Relaxed surfaces of PbWO4 (P213)

Miller indices refer to the conventional cell with roughly a = 7.5 Å. A slab's termination, or an adsorbate's site, needn't be the most stable one. Unless it was free, the lattice is the bulk crystal's, which may come from another functional.

A (201) slab (64 O, 16 Pb and 16 W atoms), relaxed in r2SCAN with the first 46 atoms held:
96
Lattice="7.388 0 0 0 16.5201 0 0 0 29.1092" pbc="T T F"
O 6.413 9.975 11.621
Pb 4.804 13.054 11.58
O 2.277 14.234 11.827
Pb 2.584 0.497 11.914
W 4.94 6.051 12.057
O 0.303 0.146 12.314
W 2.448 9.893 12.634
O 5.111 1.403 12.71
O 0.975 5.29 12.731
O 5.319 15.033 12.721
O 2.069 2.597 12.813
O 5.763 7.315 12.992
O 4.669 4.622 13.074
O 1.417 8.51 13.095
O 1.625 11.399 13.084
W 6.142 0.02 13.171
O 3.997 9.766 13.491
W 1.246 3.861 13.748
Pb 6.278 9.416 13.891
O 5.971 12.198 13.978
Pb 1.11 13.378 14.225
O 2.719 16.457 14.184
O 7.085 3.251 14.363
O 3.391 13.269 14.746
O 6.413 0.063 14.925
Pb 4.804 3.142 14.884
O 2.277 4.322 15.131
Pb 2.584 7.105 15.218
W 4.94 12.659 15.361
O 0.303 6.754 15.618
W 2.448 16.501 15.938
O 5.319 5.121 16.025
O 5.111 8.011 16.014
O 0.975 11.898 16.035
O 2.069 9.205 16.117
O 5.763 13.923 16.296
O 1.625 1.487 16.388
O 4.669 11.23 16.378
O 1.417 15.118 16.399
W 6.142 6.628 16.475
O 3.997 16.375 16.795
W 1.246 10.469 17.052
Pb 6.278 16.024 17.195
O 5.971 2.286 17.282
Pb 1.11 3.466 17.529
O 2.719 6.545 17.488
O 6.113 15.643 7.519
O 2.619 3.208 7.646
Pb 1.113 0.404 7.919
O 3.382 0.004 8.09
Pb 2.688 10.538 8.734
W 4.966 16.047 8.777
O 0.356 10.265 9.018
O 5.431 8.574 9.316
W 2.395 3.315 9.352
O 4.975 11.372 9.513
O 2.143 12.614 9.479
O 1.007 15.325 9.507
O 5.693 0.907 9.67
O 1.374 1.861 9.777
O 1.48 4.787 9.755
W 6.166 10.052 9.849
O 4.706 14.685 9.892
O 3.956 3.23 10.238
W 1.254 13.821 10.432
O 6.037 5.531 10.759
Pb 6.07 2.839 10.873
O 2.71 9.834 10.875
Pb 1.044 6.722 10.952
O 7.115 13.183 11.055
O 3.371 6.629 11.456
O 7.065 9.891 17.653
O 3.421 3.337 18.054
O 6.404 6.686 18.234
Pb 4.738 9.798 18.157
Pb 2.376 13.682 18.236
O 2.343 10.989 18.35
W 4.948 2.699 18.677
O 0.262 13.29 18.871
O 1.012 1.835 19.217
W 2.472 6.468 19.26
O 5.068 14.659 19.333
O 5.174 11.733 19.354
O 1.999 15.613 19.439
O 4.701 1.195 19.603
O 5.837 3.906 19.63
O 1.281 5.148 19.596
O 1.737 7.946 19.793
W 6.089 13.205 19.757
O 4.05 6.255 20.091
W 1.272 0.473 20.332
Pb 6.382 5.982 20.375
O 7.076 16.516 21.02
Pb 4.807 16.116 21.19
O 6.313 13.312 21.463
O 2.419 0.877 21.59

A (100) slab (32 O, 8 Pb and 8 W atoms), relaxed in r2SCAN with the first 24 atoms held:
48
Lattice="7.388 0 0 0 7.388 0 0 0 30.1216" pbc="T T F"
O 4.669 1.625 11.67
O 2.069 7.085 12.342
Pb 2.584 4.804 12.477
W 1.246 1.246 12.613
O 5.111 5.971 12.784
O 0.303 4.669 12.992
O 7.085 0.975 13.436
O 2.277 2.277 13.644
W 6.142 4.94 13.815
Pb 4.804 1.11 13.95
O 5.319 3.391 14.086
O 2.719 5.319 14.758
O 6.413 5.763 15.364
O 1.625 0.303 16.036
Pb 1.11 2.584 16.171
W 2.448 6.142 16.307
O 5.971 1.417 16.478
O 3.391 2.719 16.686
O 3.997 6.413 17.13
O 1.417 5.111 17.338
W 4.94 2.448 17.509
Pb 6.278 6.278 17.644
O 5.763 3.997 17.78
O 0.975 2.069 18.452
O 2.413 5.198 7.507
O 1.512 0.284 8.687
Pb 1.111 2.555 8.808
W 2.334 6.105 8.975
O 6.021 1.469 9.148
O 3.383 2.715 9.315
O 3.972 6.333 9.711
W 4.941 2.471 10.122
O 1.324 5.125 10.096
O 5.731 4.048 10.402
Pb 6.077 6.338 10.455
O 0.974 2.089 11.079
O 4.668 1.605 19.043
Pb 2.383 4.744 19.666
O 2.037 7.034 19.72
W 1.247 1.223 20
O 5.018 5.957 20.026
O 0.278 4.749 20.411
O 7.077 0.979 20.807
O 2.327 2.225 20.974
W 6.028 4.977 21.146
Pb 4.805 1.139 21.313
O 5.206 3.41 21.434
O 6.107 5.884 22.615

A (110) slab (32 O, 8 Pb and 8 W atoms), relaxed in r2SCAN with the first 20 atoms held:
48
Lattice="7.388 0 0 0 10.4482 0 0 0 24.6597" pbc="T T F"
W 1.246 5.224 10.174
O 5.763 8.74 10.548
O 7.085 4.45 10.565
W 2.448 0.85 11.024
Pb 4.804 4.182 11.024
O 1.417 9.841 11.024
O 2.277 5.224 11.632
O 3.997 0.459 11.798
O 1.625 2.137 11.927
Pb 6.278 0 12.066
Pb 2.584 7.836 12.594
O 5.319 5.7 12.732
O 0.303 7.377 12.862
O 5.971 2.612 13.028
Pb 1.11 3.654 13.636
W 6.142 6.986 13.636
O 5.111 8.444 13.636
O 3.391 3.386 14.095
O 2.069 9.545 14.111
W 4.94 2.612 14.486
O 5.518 0.552 7.511
Pb 2.727 2.676 7.523
O 0.384 2.313 7.675
O 6.034 7.789 7.921
W 6.235 1.814 8.454
O 5.003 3.132 8.563
O 3.32 8.584 8.845
Pb 0.966 8.926 8.766
O 2.135 4.349 8.908
O 2.697 1.316 9.33
W 4.904 7.836 9.258
O 0.984 6.926 9.727
O 4.59 6.187 9.855
O 6.584 1.172 10.1
O 2.89 6.664 14.56
O 0.896 1.65 14.805
O 4.678 0.91 14.933
O 6.391 6.52 15.329
W 1.21 0 15.402
O 5.829 3.487 15.752
O 7.014 9.701 15.815
Pb 4.66 9.358 15.894
O 1.309 4.704 16.097
W 2.541 6.022 16.206
O 2.34 0.047 16.739
O 4.078 5.524 16.985
Pb 6.421 5.16 17.136
O 1.824 7.284 17.149

A (302) slab (80 O, 20 Pb and 20 W atoms), relaxed in r2SCAN with the first 52 atoms held:
120
Lattice="7.388 0 0 0 26.6379 0 0 0 27.2017" pbc="T T F"
O 0.975 14.184 11.423
O 5.971 4.491 11.468
O 2.277 23.171 11.635
O 4.669 13.478 11.68
Pb 1.11 5.632 11.86
O 5.763 16.161 11.933
W 2.448 18.763 11.897
Pb 2.584 25.921 12.067
O 2.719 8.692 12.201
O 1.417 17.333 12.183
W 1.246 12.64 12.255
O 3.391 5.459 12.363
O 0.303 25.523 12.42
O 1.625 20.202 12.531
O 5.319 23.853 12.622
O 3.997 18.531 12.733
O 7.085 11.958 12.79
W 4.94 4.777 12.898
O 5.111 0.084 12.969
O 6.413 8.726 12.952
Pb 6.278 18.134 13.086
O 2.069 1.256 13.22
Pb 4.804 11.785 13.293
W 6.142 25.292 13.255
O 0.975 3.939 13.472
O 5.971 20.884 13.517
O 4.669 3.233 13.729
O 2.277 12.926 13.685
W 2.448 8.518 13.946
Pb 1.11 22.024 13.909
O 5.763 5.916 13.982
Pb 2.584 15.676 14.116
O 1.417 7.088 14.232
W 1.246 2.395 14.304
O 2.719 25.084 14.25
O 3.391 21.852 14.412
O 0.303 15.278 14.469
O 1.625 9.956 14.58
O 5.319 13.608 14.671
O 7.085 1.713 14.839
O 3.997 8.286 14.782
W 4.94 21.17 14.947
O 5.111 16.476 15.018
O 6.413 25.118 15.001
Pb 6.278 7.888 15.135
Pb 4.804 1.54 15.342
W 6.142 15.047 15.304
O 2.069 17.649 15.269
O 0.975 20.331 15.521
O 5.971 10.638 15.566
O 2.277 2.681 15.734
O 4.669 19.626 15.779
O 6.165 25.192 7.492
Pb 2.771 19.889 8.106
Pb 1.148 26.375 8.067
O 2.659 2.548 8.167
O 3.434 25.995 8.151
O 0.445 19.596 8.337
O 5.582 17.828 8.457
W 5.003 25.414 8.783
O 5.056 20.556 9.005
O 2.273 21.856 9.109
W 6.287 19.237 9.17
O 1.111 24.551 9.413
O 6.077 14.776 9.509
O 4.726 23.897 9.675
O 5.726 0 9.877
W 2.407 2.435 9.868
O 1.351 0.962 10.081
Pb 2.703 9.622 10.138
Pb 0.98 15.978 10.125
O 2.717 18.908 10.148
W 1.326 22.945 10.157
O 3.342 15.648 10.288
O 0.359 9.262 10.39
O 1.523 3.87 10.451
O 5.418 7.576 10.511
O 7.16 22.228 10.608
O 3.952 2.194 10.75
W 4.938 15.015 10.823
O 6.594 18.911 10.912
O 4.979 10.332 10.993
Pb 4.855 22.071 11.082
W 6.165 8.985 11.194
O 2.129 11.524 11.195
Pb 6.069 1.741 11.346
Pb 2.375 5.43 15.856
O 5.823 22.286 16.006
W 2.471 24.825 16.008
Pb 1.161 11.739 16.12
O 1.285 23.478 16.209
O 2.9 14.898 16.289
W 1.244 18.794 16.379
O 0.258 4.978 16.452
O 3.466 11.581 16.594
O 1.724 26.234 16.69
O 5.217 3.302 16.751
O 4.053 24.548 16.812
O 7.036 18.162 16.913
W 5.02 10.865 17.044
O 5.045 6.21 17.121
O 6.411 14.901 17.054
Pb 4.674 17.832 17.077
Pb 6.397 24.187 17.064
W 6.101 4.737 17.333
O 2.032 7.172 17.325
O 1.032 9.913 17.527
O 2.383 19.033 17.692
O 4.805 9.259 17.789
W 2.593 14.572 18.031
O 5.967 11.954 18.093
O 1.362 13.254 18.197
W 1.309 8.395 18.419
O 1.888 15.982 18.745
O 4.139 14.214 18.865
O 6.353 4.624 19.035
Pb 4.842 7.435 19.134
O 7.128 7.815 19.051
Pb 6.465 13.921 19.096
O 2.471 8.618 19.709

A (210) slab (64 O, 16 Pb and 16 W atoms), relaxed in r2SCAN with the first 50 atoms held:
96
Lattice="7.388 0 0 0 16.5201 0 0 0 30.1498" pbc="T T F"
O 7.085 1.889 11.527
Pb 4.804 1.49 11.878
W 6.142 9.932 11.938
O 1.625 15.783 12.088
O 5.111 11.315 12.399
O 2.719 9.257 12.699
O 2.277 2.286 12.783
O 5.763 5.964 12.868
O 2.069 12.208 13.198
O 5.971 15.886 13.282
O 6.413 8.915 13.367
O 1.417 6.858 13.667
O 5.319 2.389 13.978
W 2.448 8.241 14.128
Pb 1.11 0.162 14.188
Pb 2.584 4.459 14.523
O 3.391 16.283 14.539
O 0.303 3.939 14.632
O 4.669 13.672 14.622
O 3.997 7.625 14.738
W 1.246 12.659 14.704
O 0.975 14.412 14.748
W 4.94 15.425 14.665
Pb 6.278 7.105 14.847
O 7.085 11.801 14.831
W 6.142 3.324 15.242
Pb 4.804 11.402 15.182
O 1.625 9.175 15.392
O 5.111 4.707 15.703
O 2.719 2.649 16.003
O 2.277 12.198 16.088
O 5.763 15.876 16.172
O 2.069 5.6 16.502
O 5.971 9.278 16.586
O 6.413 2.307 16.671
O 1.417 0.249 16.971
O 5.319 12.301 17.282
W 2.448 1.633 17.432
Pb 1.11 10.074 17.492
O 3.391 9.675 17.843
Pb 2.584 14.372 17.827
O 4.669 7.064 17.926
O 0.303 13.851 17.936
O 3.997 1.017 18.042
W 1.246 6.051 18.008
W 4.94 8.817 17.969
O 7.085 5.193 18.135
O 0.975 7.804 18.052
Pb 6.278 0.497 18.151
Pb 4.804 4.794 18.486
O 5.335 15.837 7.329
O 0.324 0.738 8.137
Pb 2.659 1.041 8.069
W 6.149 0.045 8.669
O 5 1.29 9.271
O 2.681 15.731 9.367
O 2.129 2.26 9.933
O 6.417 15.358 9.999
O 6.047 5.882 10.074
O 1.434 13.372 10.532
O 5.306 9.027 10.72
W 2.44 14.791 10.853
O 3.324 6.341 11.197
Pb 1.003 6.688 11.209
Pb 2.553 11.108 11.237
O 0.329 10.518 11.282
W 1.252 2.731 11.399
O 4.596 3.756 11.412
W 4.913 5.509 11.355
O 4.017 14.218 11.448
O 1.009 4.494 11.492
Pb 6.32 13.924 11.678
W 6.136 13.25 18.536
O 1.634 2.593 18.682
O 5.135 14.667 19.025
O 2.935 12.562 19.194
O 2.273 5.526 19.357
O 5.839 9.263 19.44
O 5.991 2.93 19.814
O 2.076 15.379 19.837
O 6.391 12.271 19.987
O 1.296 10.346 20.204
W 2.568 11.556 20.638
Pb 1.152 3.404 20.783
O 4.867 0.52 21.034
O 0.885 1.147 21.136
O 3.446 3.137 21.148
W 5.027 2.309 21.211
Pb 6.41 10.419 21.289
O 4.08 10.814 21.251
W 1.252 15.929 21.332
Pb 4.711 14.893 21.492
O 7.085 15.083 21.604
O 1.917 12.589 21.866
O 5.888 2.76 22.637
O 2.436 15.713 22.606

A (211) slab (64 O, 16 Pb and 16 W atoms), relaxed in r2SCAN with the first 44 atoms held:
96
Lattice="10.4482 0 0 0 12.7964 0 0 0 28.609" pbc="T T F"
O 0 2.951 11.689
O 4.749 8.074 11.792
Pb 1.57 0.641 11.894
O 5.998 10.864 11.983
O 2.004 7.216 12.145
Pb 0 9.172 12.191
Pb 7.836 2.342 12.496
W 7.836 6.423 12.496
O 7.836 8.209 12.496
O 3.547 12.34 12.505
O 9.513 5.848 12.571
O 6.128 0.807 12.952
W 3.462 7.812 12.987
W 5.224 12.077 13.022
O 4.765 3.809 13.19
Pb 1.042 4.907 13.402
O 9.085 0.807 13.747
O 0.608 11.482 13.653
O 3.071 9.337 13.804
O 6.933 5.848 13.911
O 1.838 1.583 14.022
O 3.975 6.598 14.176
O 8.312 10.864 14.344
W 9.598 12.077 14.495
O 5.224 11.482 14.705
O 9.973 3.809 14.809
Pb 6.794 9.172 14.91
O 0.774 6.598 14.999
O 7.228 2.951 15.161
Pb 5.224 4.907 15.207
W 2.612 2.158 15.512
O 2.612 3.943 15.512
O 8.771 8.074 15.521
Pb 2.612 10.873 15.512
O 4.289 1.583 15.587
W 8.686 3.546 16.003
W 0 7.812 16.038
O 0.904 9.337 15.968
O 9.989 12.34 16.206
Pb 6.266 0.641 16.418
O 5.832 7.216 16.669
O 8.296 5.072 16.82
O 3.861 9.337 16.763
O 1.708 1.583 16.927
Pb 1.221 0.3 7.718
O 0.51 7.363 7.702
O 1.917 10.373 7.875
O 8.888 9.344 8.349
O 8.222 6.535 8.428
O 9.805 12.348 8.562
W 9.527 7.752 8.657
O 0.717 2.16 8.988
Pb 6.818 4.819 9.017
O 4.335 10.115 9.393
W 2.647 10.669 9.424
O 7.085 11.539 9.381
O 8.71 3.674 9.519
O 2.444 12.476 9.574
O 0.862 4.95 9.827
Pb 2.086 6.85 9.753
W 8.671 12.057 9.93
W 10.41 3.43 9.981
Pb 6.336 9.403 10.282
O 10.2 7.713 10.355
O 5.801 3.099 10.602
O 1.759 9.808 10.714
O 8.51 0.789 10.817
O 3.758 5.122 10.756
O 7.044 5.819 11.019
O 9.304 10.833 11.06
O 3.026 2.393 11.322
W 4.327 3.601 11.471
O 6.963 9.958 17.102
O 9.254 2.352 17.168
O 3.066 6.641 17.338
W 4.364 7.838 17.519
Pb 1.739 4.827 17.596
O 10.407 7.103 17.66
O 6.08 2.525 17.814
O 4.724 12.477 17.869
O 1.955 11.602 17.955
Pb 10.445 0.426 18.22
Pb 7.716 6.764 18.16
O 7.905 12.462 18.321
O 3.614 3.991 18.433
W 7.737 10.702 18.544
O 9.34 10.072 18.7
O 6.24 5.221 18.936
W 3.333 12.168 18.95
W 5.32 3.664 18.961
O 4.78 8.107 19.226
O 2.765 0.81 19.721
O 6.804 10.282 20.045
O 3.749 10.92 20.206
O 5.357 3.024 20.553
Pb 5.069 9.445 21.072

A (301) slab (80 O, 20 Pb and 20 W atoms), relaxed in r2SCAN with the first 68 atoms held:
120
Lattice="7.388 0 0 0 23.363 0 0 0 29.4729" pbc="T T F"
O 1.625 12.829 11.669
O 7.085 21.297 11.751
O 2.719 17.991 12.043
Pb 2.584 1.87 12.052
O 1.417 9.97 12.088
O 0.975 6.731 12.183
O 5.763 8.773 12.155
O 3.997 11.27 12.303
Pb 4.804 21.263 12.282
O 5.971 13.746 12.441
O 2.277 22.467 12.36
O 0.303 1.579 12.498
Pb 1.11 14.95 12.518
O 2.069 4.077 12.645
O 4.669 6.118 12.617
O 5.111 2.88 12.712
Pb 6.278 10.979 12.748
O 6.413 18.221 12.758
O 3.391 14.915 13.049
O 5.319 0.021 13.132
W 6.142 1.576 13.364
W 1.246 5.461 13.392
W 4.94 14.398 13.745
W 2.448 18.283 13.772
O 1.625 19.837 14.005
O 7.085 4.943 14.088
O 2.719 1.637 14.379
Pb 2.584 8.879 14.389
O 1.417 16.979 14.424
O 0.975 13.74 14.519
O 5.763 15.782 14.491
Pb 4.804 4.909 14.618
O 3.997 18.279 14.639
O 2.277 6.113 14.696
O 0.303 8.588 14.834
O 5.971 20.755 14.777
Pb 1.11 21.958 14.855
O 5.111 9.889 15.049
O 2.069 11.086 14.982
O 4.669 13.127 14.953
O 6.413 1.867 15.094
Pb 6.278 17.988 15.084
O 3.391 21.924 15.385
O 5.319 7.03 15.468
W 6.142 8.585 15.701
W 1.246 12.469 15.728
W 2.448 1.929 16.108
W 4.94 21.407 16.081
O 1.625 3.483 16.341
O 7.085 11.952 16.424
O 2.719 8.646 16.715
Pb 2.584 15.888 16.725
O 1.417 0.625 16.76
O 5.763 22.79 16.827
O 0.975 20.749 16.856
O 3.997 1.925 16.975
Pb 4.804 11.918 16.955
O 2.277 13.121 17.032
O 5.971 4.401 17.113
Pb 1.11 5.604 17.191
O 0.303 15.597 17.17
O 2.069 18.095 17.318
O 4.669 20.136 17.29
Pb 6.278 1.634 17.42
O 6.413 8.876 17.43
O 5.111 16.898 17.385
O 3.391 5.57 17.722
O 5.319 14.039 17.804
O 2.584 3.986 7.462
O 6.075 23.268 7.885
Pb 1.09 1.252 8.146
O 3.357 0.882 8.376
W 4.953 0.487 9.092
W 2.385 4.334 9.139
O 1.509 5.866 9.342
O 2.645 10.928 9.718
O 5.713 1.97 9.775
O 1.351 2.962 9.772
Pb 2.693 18.39 9.816
O 0.972 23.224 9.93
O 3.96 4.35 10.007
O 0.363 18.154 10.144
O 5.995 6.735 10.154
Pb 1.115 8.005 10.262
O 2.119 20.548 10.262
O 4.706 22.655 10.385
O 4.983 19.348 10.48
O 5.406 16.557 10.636
Pb 6.071 4.039 10.695
O 3.375 7.909 10.715
W 6.166 18.074 10.989
W 1.229 21.863 11.052
W 4.929 7.393 11.398
W 2.456 11.276 11.404
W 6.15 15.591 18.069
W 1.235 19.474 18.075
W 4.923 5.004 18.421
W 2.472 8.794 18.484
O 1.712 10.31 18.837
O 7.069 18.958 18.758
Pb 2.377 22.829 18.778
O 1.289 7.52 18.993
O 1.012 4.212 19.088
O 5.813 6.32 19.211
Pb 4.809 18.862 19.211
O 4.057 8.713 19.329
O 2.301 20.132 19.319
O 4.666 3.643 19.543
O 0.266 22.517 19.465
O 5.045 0.542 19.701
O 2.019 1.535 19.698
Pb 6.387 8.477 19.657
O 6.339 15.94 19.755
O 5.203 21.002 20.131
W 6.079 22.533 20.334
W 1.259 3.018 20.38
O 7.051 2.623 21.096
Pb 4.784 2.253 21.327
O 2.381 3.599 21.587
O 6.278 22.881 22.011
